Relaxed structures from a DFT study of the aqueous cleavage of the Si-N bond of Si(OH)3-NHSiH3 (a cluster model of silicon nitride) by HF with H3O⁺; 3 further explicit waters, its parts already together

They can include metastable forms and fragments. Learned potentials proposed many of the starting structures.

The reactants' complex (1 F, 17 H, 1 N, 7 O and 2 Si atoms, charge +1, singlet), relaxed in B3LYP-D4 in a continuum of water:
28
pbc="F F F"
O -0.296 0.563 -2.518
Si 1.159 0.251 -1.913
O 1.517 -1.265 -1.521
O 2.345 0.768 -2.888
N 1.332 1.2 -0.349
Si 2.485 0.531 0.919
F -0.194 -3.023 -0.775
O -1.969 -1.976 0.355
O -2.398 0.356 -0.925
O -1.045 1.442 1.126
O -1.013 -0.853 2.635
H -1.134 0.478 -1.978
H 0.841 -1.944 -1.238
H 2.301 1.645 -3.3
H 1.604 2.17 -0.575
H 2.65 1.614 1.907
H 1.813 -0.65 1.486
H 3.742 0.209 0.222
H -1.04 -2.527 -0.232
H -1.632 -1.628 1.223
H 0.397 1.31 0.132
H -2.227 -1.167 -0.165
H -2.087 0.916 -0.168
H -3.27 0.689 -1.188
H -1.176 2.267 1.617
H -1.055 0.713 1.791
H -1.54 -0.961 3.444
H -0.112 -1.128 2.875

The products' complex (1 F, 17 H, 1 N, 7 O and 2 Si atoms, charge +1, singlet), relaxed in B3LYP-D4 in a continuum of water:
28
pbc="F F F"
O 1.406 -1.439 1.549
Si 1.38 0.194 1.461
O 2.248 0.796 0.235
O -0.188 0.574 1.455
N -1.095 -2.16 0.282
Si -2.413 -1.599 1.433
F 2.051 0.791 2.793
O 1.893 -0.366 -2.077
O -0.838 -0.381 -1.868
O -1.042 2.025 -0.596
O 1.357 3.232 -0.922
H 2.243 -1.928 1.539
H 2.171 0.333 -0.661
H -0.563 1.16 0.739
H -0.153 -2.122 0.721
H -2.875 -0.288 0.955
H -3.47 -2.624 1.312
H -1.825 -1.577 2.781
H -1.816 2.605 -0.53
H 2.223 -1.277 -2.105
H -1.04 -1.551 -0.576
H 0.907 -0.442 -2.102
H -1.017 0.524 -1.511
H -1.395 -0.478 -2.655
H -1.237 -3.126 -0.041
H -0.256 2.608 -0.771
H 1.815 2.498 -0.46
H 1.528 4.018 -0.38

An intermediate (1 F, 17 H, 1 N, 7 O and 2 Si atoms, charge +1, singlet), relaxed in B3LYP-D4 in a continuum of water:
28
pbc="F F F"
O -1.48 -2.89 -0.26
Si -0.843 -1.453 -0.802
O 0.731 -1.401 -1.408
O -1.623 -0.001 -0.517
N -0.055 -1.29 0.983
Si -1.148 -1.544 2.404
F -1.512 -1.618 -2.356
O 2.353 0.588 -0.916
O -0.507 2.403 0.202
O 1.156 2.579 -1.959
O 1.596 1.247 1.444
H -2.028 -3.368 -0.9
H 0.787 -1.54 -2.367
H -2.222 0.268 -1.23
H 0.434 -0.388 1.084
H -1.094 -2.975 2.753
H -0.611 -0.714 3.505
H -2.509 -1.109 2.046
H 2.154 1.73 2.073
H 1.773 -0.222 -1.103
H 2.185 0.828 0.067
H 0.702 -1.984 1.03
H -1.178 3.028 0.514
H -0.98 1.557 0.012
H 1.919 1.372 -1.436
H 0.683 2.387 -2.784
H 0.458 2.658 -1.261
H 0.857 1.851 1.182
